Relaxed structures: P42/ncm AuBr(001) on Fm-3m NaF(100)

5 cells of AuBr(001) on 9 of NaF(100), with [2-10] along [011]; the film is strained by +3.1% and +3.1% in the plane and −3.1% along its normal. The learned potential PET-MAD placed the film on the substrate, for up to three pairs of terminations. DFT then relaxed up to 6 Å on each side of the interface, with the rest of the substrate held and the rest of the film rigid, and the same atoms of each slab alone.

The interface (30 Au, 30 Br, 72 F and 72 Na atoms), relaxed in r2SCAN+rVV10:
204
Lattice="9.6432 0 0 0 9.6432 0 0 0 50.4" pbc="T T F"
F 0.002 3.213 7.648
F 3.216 3.213 7.648
F 6.431 3.213 7.648
F 0.002 6.427 7.648
F 3.216 6.427 7.648
F 6.431 6.427 7.648
F 0.002 9.641 7.648
F 3.216 9.641 7.648
F 6.431 9.641 7.648
Na 1.608 1.605 7.684
Na 4.822 1.605 7.684
Na 8.037 1.605 7.684
Na 1.608 4.819 7.684
Na 4.822 4.819 7.684
Na 8.037 4.819 7.684
Na 1.608 8.033 7.684
Na 4.822 8.033 7.684
Na 8.037 8.033 7.684
Na 0.006 0.003 9.959
Na 3.22 0.003 9.959
Na 6.435 0.003 9.959
F 1.615 1.611 9.965
F 4.829 1.611 9.965
F 8.044 1.611 9.965
Na 0.006 3.217 9.959
Na 3.22 3.217 9.959
Na 6.435 3.217 9.959
F 1.615 4.825 9.965
F 4.829 4.825 9.965
F 8.044 4.825 9.965
Na 0.006 6.432 9.959
Na 3.22 6.432 9.959
Na 6.435 6.432 9.959
F 1.615 8.04 9.965
F 4.829 8.04 9.965
F 8.044 8.04 9.965
F 0 0 12.253
F 3.214 0 12.253
F 6.429 0 12.253
Na 1.607 1.607 12.253
Na 4.822 1.607 12.253
Na 8.036 1.607 12.253
F 0 3.214 12.253
F 3.214 3.214 12.253
F 6.429 3.214 12.253
Na 1.607 4.822 12.253
Na 4.822 4.822 12.253
Na 8.036 4.822 12.253
F 0 6.429 12.253
F 3.214 6.429 12.253
F 6.429 6.429 12.253
Na 1.607 8.036 12.253
Na 4.822 8.036 12.253
Na 8.036 8.036 12.253
Na 0 0 14.526
Na 3.214 0 14.526
Na 6.429 0 14.526
F 1.607 1.607 14.526
F 4.822 1.607 14.526
F 8.036 1.607 14.526
Na 0 3.214 14.526
Na 3.214 3.214 14.526
Na 6.429 3.214 14.526
F 1.607 4.822 14.526
F 4.822 4.822 14.526
F 8.036 4.822 14.526
Na 0 6.429 14.526
Na 3.214 6.429 14.526
Na 6.429 6.429 14.526
F 1.607 8.036 14.526
F 4.822 8.036 14.526
F 8.036 8.036 14.526
F 0 0 16.799
F 3.214 0 16.799
F 6.429 0 16.799
Na 1.607 1.607 16.799
Na 4.822 1.607 16.799
Na 8.036 1.607 16.799
F 0 3.214 16.799
F 3.214 3.214 16.799
F 6.429 3.214 16.799
Na 1.607 4.822 16.799
Na 4.822 4.822 16.799
Na 8.036 4.822 16.799
F 0 6.429 16.799
F 3.214 6.429 16.799
F 6.429 6.429 16.799
Na 1.607 8.036 16.799
Na 4.822 8.036 16.799
Na 8.036 8.036 16.799
Na 0 0.002 19.086
Na 3.215 0.002 19.09
Na 6.429 0.003 19.09
F 1.609 1.61 19.093
F 4.822 1.609 19.094
F 8.036 1.611 19.094
Na 0 3.216 19.09
Na 3.215 3.217 19.089
Na 6.428 3.217 19.089
F 1.607 4.825 19.094
F 4.822 4.824 19.094
F 8.037 4.824 19.094
Na 0 6.432 19.09
Na 3.215 6.431 19.089
Na 6.428 6.431 19.089
F 1.608 8.038 19.093
F 4.823 8.04 19.094
F 8.035 8.038 19.094
F 0.001 0.005 21.375
F 3.215 0.005 21.39
F 6.432 0.006 21.39
Na 1.612 1.614 21.382
Na 4.822 1.61 21.384
Na 8.037 1.615 21.384
F 0.004 3.218 21.388
F 3.217 3.222 21.385
F 6.429 3.219 21.388
Na 1.607 4.829 21.381
Na 4.824 4.827 21.385
Na 8.04 4.825 21.382
F 0 6.437 21.388
F 3.219 6.435 21.385
F 6.429 6.433 21.386
Na 1.61 8.04 21.383
Na 4.825 8.044 21.383
Na 8.034 8.039 21.383
Na 0 0.004 23.629
Na 3.211 0.006 23.681
Na 6.437 0.01 23.678
F 1.615 1.616 23.687
F 4.823 1.613 23.686
F 8.042 1.613 23.689
Na 0.009 3.214 23.673
Na 3.214 3.233 23.66
Na 6.426 3.214 23.669
F 1.607 4.836 23.678
F 4.823 4.829 23.693
F 8.04 4.823 23.676
Na 3.222 6.445 23.66
Na 6.429 6.427 23.663
Na 9.639 6.442 23.676
F 1.606 8.044 23.686
F 4.825 8.048 23.685
F 8.03 8.04 23.689
Br 0.107 0.137 26.734
Br 3.947 1.988 26.674
Br 7.822 4.054 26.693
Br 2.034 5.802 26.699
Br 5.91 7.854 26.668
Au 8.282 0.62 28.645
Au 5.387 1.571 28.631
Au 2.53 2.493 28.628
Au 9.234 3.5 28.642
Au 3.481 5.395 28.65
Au 0.619 6.374 28.638
Au 7.336 7.377 28.622
Au 4.468 8.287 28.622
Au 1.567 9.255 28.641
Au 6.385 4.465 28.652
Br 1.067 2.991 30.543
Br 8.795 6.89 30.544
Br 6.83 1.101 30.568
Br 4.933 4.934 30.582
Br 3.025 8.767 30.558
Br 0.106 0.116 32.72
Br 3.963 2.045 32.72
Br 7.82 3.974 32.72
Br 2.034 5.902 32.72
Br 5.892 7.831 32.72
Au 0.593 1.569 34.643
Au 4.45 3.497 34.643
Au 8.307 5.426 34.643
Au 2.521 7.354 34.643
Au 6.378 9.283 34.643
Au 3.483 0.602 34.653
Au 7.341 2.531 34.653
Au 1.555 4.459 34.653
Au 5.412 6.388 34.653
Au 9.269 8.317 34.653
Br 6.856 1.081 36.579
Br 1.07 3.01 36.579
Br 4.927 4.938 36.579
Br 8.784 6.867 36.579
Br 2.999 8.796 36.579
Br 0.114 0.113 38.807
Br 3.971 2.042 38.807
Br 7.828 3.971 38.807
Br 2.042 5.899 38.807
Br 5.9 7.828 38.807
Au 8.308 0.601 40.735
Au 5.417 1.558 40.737
Au 2.522 2.529 40.735
Au 9.274 3.487 40.737
Au 6.379 4.458 40.735
Au 3.488 5.416 40.737
Au 0.593 6.386 40.735
Au 7.345 7.344 40.737
Au 4.45 8.315 40.735
Au 1.56 9.273 40.737
Br 6.863 1.085 42.675
Br 1.077 3.014 42.675
Br 4.935 4.942 42.675
Br 8.792 6.871 42.675
Br 3.006 8.8 42.675

The strained slab of P42/ncm AuBr(001) alone (30 Au and 30 Br atoms), relaxed in r2SCAN+rVV10:
60
Lattice="9.6432 0 0 0 9.6432 0 0 0 30.24" pbc="T T F"
Br 0.11 0.125 7.095
Br 3.967 2.054 7.095
Br 7.825 3.982 7.095
Br 2.039 5.911 7.095
Br 5.896 7.839 7.095
Au 8.308 0.601 9.035
Au 5.411 1.568 9.036
Au 2.522 2.53 9.035
Au 9.268 3.497 9.036
Au 6.38 4.459 9.035
Au 3.482 5.425 9.036
Au 0.594 6.387 9.035
Au 7.339 7.354 9.036
Au 4.451 8.316 9.035
Au 1.554 9.283 9.036
Br 6.86 1.083 10.964
Br 1.074 3.012 10.964
Br 4.931 4.941 10.964
Br 8.789 6.869 10.964
Br 3.003 8.798 10.964
Br 0.103 0.122 13.189
Br 3.961 2.051 13.189
Br 7.818 3.979 13.189
Br 2.032 5.908 13.189
Br 5.889 7.837 13.189
Au 3.481 0.608 15.123
Au 0.59 1.574 15.113
Au 7.338 2.537 15.123
Au 4.447 3.503 15.113
Au 1.552 4.465 15.123
Au 8.305 5.432 15.113
Au 5.41 6.394 15.123
Au 2.519 7.36 15.113
Au 9.267 8.322 15.123
Au 6.376 9.289 15.113
Br 6.853 1.087 17.049
Br 1.067 3.015 17.049
Br 4.925 4.944 17.049
Br 8.782 6.873 17.049
Br 2.996 8.801 17.049
Br 0.111 0.119 19.276
Br 3.969 2.048 19.276
Br 7.826 3.976 19.276
Br 2.04 5.905 19.276
Br 5.897 7.833 19.276
Au 8.305 0.606 21.204
Au 5.414 1.564 21.207
Au 2.519 2.535 21.204
Au 9.271 3.493 21.207
Au 6.377 4.463 21.204
Au 3.486 5.421 21.207
Au 0.591 6.392 21.204
Au 7.343 7.35 21.207
Au 4.448 8.321 21.204
Au 1.557 9.279 21.207
Br 6.861 1.091 23.145
Br 1.075 3.019 23.145
Br 4.932 4.948 23.145
Br 8.79 6.877 23.145
Br 3.004 8.805 23.145
